Relaxed structures from a DFT study of TiF4 adsorbed on Si-terminated C49-TiSi2(021) (axes a < c < b)

They can include metastable forms and reference structures, such as a clean host or a free molecule. Learned potentials proposed many of the starting structures, and made any amorphous part.

A slab (F4Si60Ti31), relaxed in rev-vdW-DF2 with the first 50 atoms held:
95
Lattice="11.7086 0 0 -1.6479 11.592 0 0 0 27.5" pbc="T T F"
Si 1.822 2.099 6
Si 10.859 4.418 6
Si 8.188 6.736 6
Si 5.517 9.055 6
Si 2.845 11.373 6
Si 8.806 2.053 6.371
Si 6.135 4.371 6.371
Si 3.464 6.689 6.371
Si 0.793 9.008 6.371
Si 9.83 11.326 6.371
Ti 7.108 0.096 7.026
Ti 4.437 2.414 7.026
Ti 1.766 4.732 7.026
Ti -0.906 7.051 7.026
Ti 8.132 9.369 7.026
Ti 11.299 2.226 7.299
Ti 8.627 4.544 7.299
Ti 5.956 6.863 7.299
Ti 3.285 9.181 7.299
Ti 0.614 11.499 7.299
Si 9.6 0.269 7.954
Si 6.929 2.587 7.954
Si 4.258 4.906 7.954
Si 1.586 7.224 7.954
Si -1.085 9.543 7.954
Si 4.876 0.222 8.325
Si 2.205 2.541 8.325
Si -0.466 4.859 8.325
Si 8.571 7.177 8.325
Si 5.9 9.496 8.325
Si 0.732 0.844 9.162
Si 9.77 3.162 9.162
Si 7.098 5.481 9.162
Si 4.427 7.799 9.162
Si 1.756 10.117 9.162
Si 7.717 0.797 9.533
Si 5.045 3.115 9.533
Si 2.374 5.434 9.533
Si -0.297 7.752 9.533
Si 8.74 10.07 9.533
Ti 3.347 1.158 10.188
Ti 0.676 3.477 10.188
Ti 9.713 5.795 10.188
Ti 7.042 8.114 10.188
Ti 4.371 10.432 10.188
Ti 10.209 0.97 10.46
Ti 7.538 3.289 10.46
Ti 4.866 5.607 10.46
Ti 2.195 7.926 10.46
Ti -0.476 10.244 10.46
Si 5.843 1.337 11.135
Si 3.173 3.655 11.135
Si 0.502 5.974 11.136
Si 9.541 8.295 11.14
Si 6.867 10.611 11.136
Si 1.148 1.322 11.515
Si 10.186 3.642 11.514
Si 7.508 5.953 11.508
Si 4.843 8.279 11.514
Si 2.17 10.597 11.515
Si 8.715 1.946 12.325
Si 6.04 4.262 12.326
Si 3.372 6.583 12.325
Si 0.7 8.9 12.325
Si 9.737 11.219 12.325
Si 3.924 1.823 12.811
Si 1.257 4.142 12.809
Si 10.292 6.459 12.824
Si 7.617 8.78 12.824
Si 4.947 11.101 12.809
Ti 11.249 2.173 13.334
Ti 8.577 4.484 13.329
Ti 5.904 6.804 13.329
Ti 3.24 9.125 13.334
Ti 0.563 11.441 13.34
Ti 6.459 2.048 13.615
Ti 3.79 4.365 13.615
Ti 1.118 6.684 13.618
Ti 10.159 9.007 13.627
Ti 7.484 11.322 13.618
Si 8.467 7.058 14.34
Si 4.793 0.127 14.366
Si 2.123 2.444 14.366
Si -0.538 4.753 14.367
Si 5.805 9.41 14.367
Si 8.884 2.147 14.641
Si 6.219 4.467 14.642
Si 3.547 6.78 14.641
Si 0.884 9.099 14.64
Si 9.907 11.429 14.64
F 10.007 8.832 16.93
F 9.443 5.901 17.233
F 7.185 7.86 17.234
Ti 8.908 7.565 17.522
F 9.042 7.719 19.273

A slab (F4Si60Ti31), relaxed in rev-vdW-DF2 with the first 50 atoms held:
95
Lattice="11.7086 0 0 -1.6479 11.592 0 0 0 27.5" pbc="T T F"
Si 1.822 2.099 6
Si 10.859 4.418 6
Si 8.188 6.736 6
Si 5.517 9.055 6
Si 2.845 11.373 6
Si 8.806 2.053 6.371
Si 6.135 4.371 6.371
Si 3.464 6.689 6.371
Si 0.793 9.008 6.371
Si 9.83 11.326 6.371
Ti 7.108 0.096 7.026
Ti 4.437 2.414 7.026
Ti 1.766 4.732 7.026
Ti -0.906 7.051 7.026
Ti 8.132 9.369 7.026
Ti 11.299 2.226 7.299
Ti 8.627 4.544 7.299
Ti 5.956 6.863 7.299
Ti 3.285 9.181 7.299
Ti 0.614 11.499 7.299
Si 9.6 0.269 7.954
Si 6.929 2.587 7.954
Si 4.258 4.906 7.954
Si 1.586 7.224 7.954
Si -1.085 9.543 7.954
Si 4.876 0.222 8.325
Si 2.205 2.541 8.325
Si -0.466 4.859 8.325
Si 8.571 7.177 8.325
Si 5.9 9.496 8.325
Si 0.732 0.844 9.162
Si 9.77 3.162 9.162
Si 7.098 5.481 9.162
Si 4.427 7.799 9.162
Si 1.756 10.117 9.162
Si 7.717 0.797 9.533
Si 5.045 3.115 9.533
Si 2.374 5.434 9.533
Si -0.297 7.752 9.533
Si 8.74 10.07 9.533
Ti 3.347 1.158 10.188
Ti 0.676 3.477 10.188
Ti 9.713 5.795 10.188
Ti 7.042 8.114 10.188
Ti 4.371 10.432 10.188
Ti 10.209 0.97 10.46
Ti 7.538 3.289 10.46
Ti 4.866 5.607 10.46
Ti 2.195 7.926 10.46
Ti -0.476 10.244 10.46
Si 5.846 1.339 11.139
Si 3.173 3.656 11.136
Si 0.501 5.974 11.135
Si 9.539 8.292 11.135
Si 6.868 10.611 11.136
Si 1.149 1.324 11.514
Si 10.184 3.641 11.515
Si 7.514 5.959 11.515
Si 4.844 8.279 11.514
Si 2.166 10.59 11.508
Si 8.714 1.945 12.326
Si 6.042 4.264 12.325
Si 3.372 6.583 12.325
Si 0.698 8.899 12.326
Si 9.738 11.22 12.325
Si 3.922 1.825 12.823
Si 1.252 4.145 12.809
Si 10.29 6.46 12.811
Si 7.623 8.778 12.809
Si 4.95 11.095 12.823
Ti 11.253 2.17 13.335
Ti 8.577 4.486 13.34
Ti 5.907 6.81 13.335
Ti 3.234 9.121 13.329
Ti 0.561 11.441 13.329
Ti 6.464 2.052 13.626
Ti 3.789 4.366 13.618
Ti 1.117 6.685 13.615
Ti 10.156 9.002 13.615
Ti 7.484 11.321 13.618
Si 4.773 0.103 14.339
Si 2.11 2.455 14.367
Si -0.55 4.764 14.366
Si 8.489 7.081 14.366
Si 5.828 9.39 14.367
Si 8.896 2.143 14.641
Si 6.212 4.473 14.641
Si 3.542 6.784 14.641
Si 0.876 9.104 14.642
Si 9.913 11.416 14.641
F 6.297 1.875 16.954
F 3.48 0.887 17.229
F 4.102 10.534 17.23
Ti 5.202 0.6 17.532
F 5.321 0.739 19.284

A slab (F4Si60Ti31), relaxed in rev-vdW-DF2 with the first 50 atoms held:
95
Lattice="11.7086 0 0 -1.6479 11.592 0 0 0 27.5" pbc="T T F"
Si 1.822 2.099 6
Si 10.859 4.418 6
Si 8.188 6.736 6
Si 5.517 9.055 6
Si 2.845 11.373 6
Si 8.806 2.053 6.371
Si 6.135 4.371 6.371
Si 3.464 6.689 6.371
Si 0.793 9.008 6.371
Si 9.83 11.326 6.371
Ti 7.108 0.096 7.026
Ti 4.437 2.414 7.026
Ti 1.766 4.732 7.026
Ti -0.906 7.051 7.026
Ti 8.132 9.369 7.026
Ti 11.299 2.226 7.299
Ti 8.627 4.544 7.299
Ti 5.956 6.863 7.299
Ti 3.285 9.181 7.299
Ti 0.614 11.499 7.299
Si 9.6 0.269 7.954
Si 6.929 2.587 7.954
Si 4.258 4.906 7.954
Si 1.586 7.224 7.954
Si -1.085 9.543 7.954
Si 4.876 0.222 8.325
Si 2.205 2.541 8.325
Si -0.466 4.859 8.325
Si 8.571 7.177 8.325
Si 5.9 9.496 8.325
Si 0.732 0.844 9.162
Si 9.77 3.162 9.162
Si 7.098 5.481 9.162
Si 4.427 7.799 9.162
Si 1.756 10.117 9.162
Si 7.717 0.797 9.533
Si 5.045 3.115 9.533
Si 2.374 5.434 9.533
Si -0.297 7.752 9.533
Si 8.74 10.07 9.533
Ti 3.347 1.158 10.188
Ti 0.676 3.477 10.188
Ti 9.713 5.795 10.188
Ti 7.042 8.114 10.188
Ti 4.371 10.432 10.188
Ti 10.209 0.97 10.46
Ti 7.538 3.289 10.46
Ti 4.866 5.607 10.46
Ti 2.195 7.926 10.46
Ti -0.476 10.244 10.46
Si 5.846 1.339 11.14
Si 3.173 3.656 11.136
Si 0.501 5.974 11.135
Si 9.539 8.292 11.135
Si 6.868 10.611 11.136
Si 1.148 1.324 11.514
Si 10.184 3.641 11.515
Si 7.514 5.959 11.515
Si 4.844 8.279 11.514
Si 2.165 10.59 11.508
Si 8.714 1.945 12.326
Si 6.042 4.264 12.325
Si 3.372 6.583 12.325
Si 0.698 8.899 12.326
Si 9.737 11.22 12.325
Si 3.922 1.825 12.823
Si 1.252 4.145 12.809
Si 10.29 6.46 12.811
Si 7.623 8.778 12.809
Si 4.95 11.095 12.823
Ti 11.253 2.17 13.335
Ti 8.577 4.486 13.34
Ti 5.907 6.81 13.335
Ti 3.234 9.121 13.329
Ti 0.561 11.441 13.329
Ti 6.464 2.051 13.627
Ti 3.789 4.366 13.618
Ti 1.117 6.685 13.615
Ti 10.156 9.002 13.615
Ti 7.484 11.321 13.618
Si 4.773 0.103 14.339
Si 2.11 2.455 14.367
Si -0.55 4.764 14.366
Si 8.489 7.081 14.366
Si 5.828 9.39 14.367
Si 8.896 2.143 14.641
Si 6.212 4.473 14.64
Si 3.542 6.784 14.641
Si 0.876 9.104 14.642
Si 9.913 11.416 14.641
F 6.291 1.879 16.949
F 3.478 0.88 17.231
F 4.106 10.536 17.232
Ti 5.202 0.601 17.531
F 5.323 0.744 19.283

A slab (F4Si60Ti31), relaxed in rev-vdW-DF2 with the first 50 atoms held:
95
Lattice="11.7086 0 0 -1.6479 11.592 0 0 0 27.5" pbc="T T F"
Si 1.822 2.099 6
Si 10.859 4.418 6
Si 8.188 6.736 6
Si 5.517 9.055 6
Si 2.845 11.373 6
Si 8.806 2.053 6.371
Si 6.135 4.371 6.371
Si 3.464 6.689 6.371
Si 0.793 9.008 6.371
Si 9.83 11.326 6.371
Ti 7.108 0.096 7.026
Ti 4.437 2.414 7.026
Ti 1.766 4.732 7.026
Ti -0.906 7.051 7.026
Ti 8.132 9.369 7.026
Ti 11.299 2.226 7.299
Ti 8.627 4.544 7.299
Ti 5.956 6.863 7.299
Ti 3.285 9.181 7.299
Ti 0.614 11.499 7.299
Si 9.6 0.269 7.954
Si 6.929 2.587 7.954
Si 4.258 4.906 7.954
Si 1.586 7.224 7.954
Si -1.085 9.543 7.954
Si 4.876 0.222 8.325
Si 2.205 2.541 8.325
Si -0.466 4.859 8.325
Si 8.571 7.177 8.325
Si 5.9 9.496 8.325
Si 0.732 0.844 9.162
Si 9.77 3.162 9.162
Si 7.098 5.481 9.162
Si 4.427 7.799 9.162
Si 1.756 10.117 9.162
Si 7.717 0.797 9.533
Si 5.045 3.115 9.533
Si 2.374 5.434 9.533
Si -0.297 7.752 9.533
Si 8.74 10.07 9.533
Ti 3.347 1.158 10.188
Ti 0.676 3.477 10.188
Ti 9.713 5.795 10.188
Ti 7.042 8.114 10.188
Ti 4.371 10.432 10.188
Ti 10.209 0.97 10.46
Ti 7.538 3.289 10.46
Ti 4.866 5.607 10.46
Ti 2.195 7.926 10.46
Ti -0.476 10.244 10.46
Si 5.845 1.337 11.136
Si 3.175 3.658 11.14
Si 0.501 5.975 11.136
Si 9.538 8.292 11.135
Si 6.867 10.61 11.135
Si 1.142 1.316 11.508
Si 10.186 3.642 11.514
Si 7.513 5.96 11.515
Si 4.843 8.277 11.515
Si 2.173 10.597 11.514
Si 8.714 1.947 12.325
Si 6.042 4.264 12.326
Si 3.371 6.582 12.325
Si 0.701 8.901 12.325
Si 9.735 11.217 12.326
Si 3.927 1.822 12.823
Si 1.251 4.144 12.823
Si 10.29 6.464 12.809
Si 7.619 8.778 12.811
Si 4.951 11.097 12.809
Ti 11.246 2.167 13.329
Ti 8.582 4.488 13.335
Ti 5.905 6.804 13.34
Ti 3.235 9.128 13.334
Ti 0.563 11.439 13.329
Ti 6.461 2.047 13.618
Ti 3.793 4.37 13.627
Ti 1.118 6.685 13.618
Ti 10.154 9.004 13.615
Ti 7.485 11.32 13.615
Si 2.103 2.421 14.34
Si 4.805 0.116 14.367
Si -0.561 4.773 14.367
Si 8.487 7.082 14.366
Si 5.817 9.399 14.366
Si 8.889 2.143 14.641
Si 6.225 4.462 14.641
Si 3.541 6.792 14.64
Si 0.87 9.102 14.641
Si 9.913 11.422 14.642
F 3.619 4.209 16.947
F 3.102 1.271 17.23
F 0.812 3.193 17.23
Ti 2.538 2.923 17.529
F 2.659 3.067 19.281

A slab (F4Si60Ti31), relaxed in rev-vdW-DF2 with the first 50 atoms held:
95
Lattice="11.7086 0 0 -1.6479 11.592 0 0 0 27.5" pbc="T T F"
Si 1.822 2.099 6
Si 10.859 4.418 6
Si 8.188 6.736 6
Si 5.517 9.055 6
Si 2.845 11.373 6
Si 8.806 2.053 6.371
Si 6.135 4.371 6.371
Si 3.464 6.689 6.371
Si 0.793 9.008 6.371
Si 9.83 11.326 6.371
Ti 7.108 0.096 7.026
Ti 4.437 2.414 7.026
Ti 1.766 4.732 7.026
Ti -0.906 7.051 7.026
Ti 8.132 9.369 7.026
Ti 11.299 2.226 7.299
Ti 8.627 4.544 7.299
Ti 5.956 6.863 7.299
Ti 3.285 9.181 7.299
Ti 0.614 11.499 7.299
Si 9.6 0.269 7.954
Si 6.929 2.587 7.954
Si 4.258 4.906 7.954
Si 1.586 7.224 7.954
Si -1.085 9.543 7.954
Si 4.876 0.222 8.325
Si 2.205 2.541 8.325
Si -0.466 4.859 8.325
Si 8.571 7.177 8.325
Si 5.9 9.496 8.325
Si 0.732 0.844 9.162
Si 9.77 3.162 9.162
Si 7.098 5.481 9.162
Si 4.427 7.799 9.162
Si 1.756 10.117 9.162
Si 7.717 0.797 9.533
Si 5.045 3.115 9.533
Si 2.374 5.434 9.533
Si -0.297 7.752 9.533
Si 8.74 10.07 9.533
Ti 3.347 1.158 10.188
Ti 0.676 3.477 10.188
Ti 9.713 5.795 10.188
Ti 7.042 8.114 10.188
Ti 4.371 10.432 10.188
Ti 10.209 0.97 10.46
Ti 7.538 3.289 10.46
Ti 4.866 5.607 10.46
Ti 2.195 7.926 10.46
Ti -0.476 10.244 10.46
Si 5.844 1.337 11.135
Si 3.173 3.656 11.136
Si 0.503 5.976 11.14
Si 9.539 8.293 11.136
Si 6.867 10.611 11.135
Si 1.149 1.324 11.514
Si 10.18 3.635 11.508
Si 7.515 5.961 11.514
Si 4.842 8.278 11.515
Si 2.172 10.595 11.515
Si 8.712 1.943 12.326
Si 6.043 4.265 12.325
Si 3.371 6.582 12.325
Si 0.7 8.901 12.325
Si 9.738 11.22 12.325
Si 3.928 1.823 12.809
Si 1.255 4.141 12.823
Si 10.289 6.462 12.823
Si 7.619 8.782 12.809
Si 4.947 11.097 12.811
Ti 11.248 2.166 13.329
Ti 8.575 4.486 13.329
Ti 5.911 6.806 13.335
Ti 3.234 9.123 13.34
Ti 0.564 11.447 13.335
Ti 6.461 2.047 13.615
Ti 3.79 4.366 13.618
Ti 1.121 6.689 13.627
Ti 10.155 9.003 13.618
Ti 7.483 11.322 13.615
Si -0.569 4.74 14.341
Si 4.794 0.126 14.366
Si 2.133 2.435 14.367
Si 8.476 7.092 14.367
Si 5.816 9.401 14.366
Si 8.89 2.148 14.642
Si 6.218 4.461 14.641
Si 3.555 6.78 14.64
Si 0.87 9.111 14.64
Si 9.908 11.421 14.641
F 0.974 6.518 16.939
F 0.409 3.59 17.238
F 9.862 5.55 17.237
Ti -0.125 5.253 17.532
F 0.005 5.404 19.283
